Relaxed structures: F-43m ZnS(100) on Pbcn Rh2O3(100)

2 cells of ZnS(100) on 1 of Rh2O3(100), with [001] along [010]; the film is strained by +0.2% and −3.6% in the plane and +2.2% along its normal. The learned potential PET-MAD placed the film on the substrate, for up to three pairs of terminations. DFT then relaxed up to 6 Å on each side of the interface, with the rest of the substrate held and the rest of the film rigid, and the same atoms of each slab alone.

The strained slab of F-43m ZnS(100) alone (14 S and 14 Zn atoms), relaxed in r2SCAN+rVV10:
28
Lattice="5.1769 0 0 0 5.3801 0 0 0 30.24" pbc="T T F"
Zn 0.098 4.199 6.62
S 3.811 0.324 6.842
S 1.567 2.696 6.839
Zn 0.103 1.508 8.244
Zn 2.689 4.198 8.267
S 1.38 0.156 9.639
S 3.999 2.862 9.638
Zn 2.69 1.509 10.996
Zn 0.101 4.198 11.017
S 3.983 0.162 12.375
S 1.394 2.852 12.375
Zn 0.1 1.507 13.747
Zn 2.688 4.198 13.747
S 1.394 0.162 15.119
S 3.983 2.852 15.119
Zn 2.688 1.507 16.49
Zn 0.1 4.198 16.49
S 3.983 0.162 17.862
S 1.394 2.852 17.862
Zn 0.099 1.508 19.233
Zn 2.687 4.198 19.212
S 1.408 0.156 20.599
S 3.965 2.859 20.6
Zn 2.683 1.51 21.991
Zn 0.094 4.201 21.968
S 4.153 0.326 23.399
S 1.22 2.699 23.396
Zn 2.687 4.203 23.62

The interface (42 O, 28 Rh, 14 S and 14 Zn atoms), relaxed in r2SCAN+rVV10:
98
Lattice="5.1769 0 0 0 5.3801 0 0 0 57.6" pbc="T T F"
O 0.542 2.039 6.816
O 4.633 4.729 6.811
Rh 1.216 0.198 7.148
Rh 3.956 2.888 7.147
O 2.855 1.347 7.814
O 2.316 4.039 7.816
Rh 1.309 2.517 8.636
Rh 3.863 5.207 8.633
O 0.551 0.578 8.991
O 4.617 3.267 8.991
O 3.131 0.615 10.416
O 2.042 3.305 10.416
Rh 3.873 2.517 10.746
Rh 1.302 5.207 10.745
O 0.26 1.342 11.515
O 4.917 4.032 11.517
Rh 3.881 0.164 12.29
Rh 1.295 2.854 12.29
O 3.137 2.079 12.613
O 2.039 4.769 12.613
O 0.549 2.079 14.041
O 4.628 4.769 14.041
Rh 1.293 0.164 14.365
Rh 3.884 2.854 14.365
O 2.85 1.345 15.138
O 2.327 4.035 15.138
Rh 1.293 2.526 15.911
Rh 3.884 5.216 15.911
O 0.549 0.611 16.235
O 4.628 3.301 16.235
O 3.137 0.611 17.663
O 2.039 3.301 17.663
Rh 3.881 2.526 17.986
Rh 1.295 5.216 17.986
O 0.262 1.345 18.76
O 4.915 4.035 18.76
Rh 3.881 0.164 19.533
Rh 1.295 2.854 19.533
O 3.137 2.079 19.856
O 2.039 4.769 19.856
O 0.549 2.079 21.285
O 4.628 4.769 21.285
Rh 1.293 0.164 21.608
Rh 3.884 2.854 21.608
O 2.85 1.345 22.382
O 2.327 4.035 22.382
Rh 1.293 2.526 23.155
Rh 3.884 5.216 23.155
O 0.549 0.611 23.478
O 4.628 3.301 23.478
O 3.137 0.611 24.907
O 2.039 3.301 24.907
Rh 3.881 2.526 25.23
Rh 1.295 5.216 25.23
O 0.258 1.346 26.005
O 4.911 4.041 25.997
Rh 3.874 0.167 26.78
Rh 1.284 2.864 26.774
O 3.127 2.077 27.095
O 2.029 4.764 27.105
O 0.508 2.193 28.509
O 4.609 4.756 28.524
Rh 3.858 2.927 28.807
Rh 1.245 0.154 28.851
O 2.823 1.292 29.478
O 2.335 4.048 29.739
Rh 3.872 5.257 30.441
Rh 1.395 2.411 30.485
O 0.506 0.668 30.672
O 5.157 3.711 31.553
S 2.767 1.256 32.064
Zn 1.099 5.04 32.582
Zn 4.226 2.744 32.967
S 2.625 3.934 34.132
S 0.147 1.138 34.203
Zn 1.444 2.521 35.535
Zn 3.931 5.25 35.533
S 2.685 1.192 36.938
S 0.087 3.874 36.879
Zn 3.976 2.533 38.275
Zn 1.387 5.223 38.275
S 0.093 1.188 39.647
S 2.681 3.879 39.647
Zn 1.387 2.533 41.018
Zn 3.976 5.223 41.018
S 2.681 1.188 42.39
S 0.093 3.879 42.39
Zn 3.976 2.533 43.762
Zn 1.387 5.223 43.762
S 0.092 1.188 45.144
S 2.681 3.878 45.118
Zn 1.397 2.554 46.501
Zn 3.959 5.205 46.502
S 2.679 1.191 47.868
S 0.093 3.881 47.896
Zn 1.079 0.155 49.184
Zn 4.28 2.232 49.18
S 0.085 1.19 50.803

The strained slab of F-43m ZnS(100) alone (14 S and 14 Zn atoms), relaxed in r2SCAN+rVV10:
28
Lattice="5.1769 0 0 0 5.3801 0 0 0 33.6" pbc="T T F"
S 2.695 1.199 6.997
Zn 1.719 0.163 8.631
Zn 3.684 2.221 8.633
S 2.7 3.883 9.922
S 0.112 1.192 9.956
Zn 1.392 2.56 11.319
Zn 4.007 5.207 11.32
S 2.699 1.193 12.677
S 0.111 3.883 12.698
Zn 3.993 2.538 14.056
Zn 1.405 5.228 14.056
S 0.111 1.193 15.427
S 2.699 3.883 15.427
Zn 1.405 2.538 16.799
Zn 3.993 5.228 16.799
S 2.699 1.193 18.171
S 0.111 3.883 18.171
Zn 3.993 2.538 19.543
Zn 1.405 5.228 19.543
S 0.11 1.192 20.924
S 2.699 3.883 20.899
Zn 1.414 2.559 22.282
Zn 3.976 5.21 22.283
S 2.696 1.195 23.649
S 0.111 3.886 23.677
Zn 1.097 0.16 24.965
Zn 4.298 2.237 24.961
S 0.102 1.194 26.584
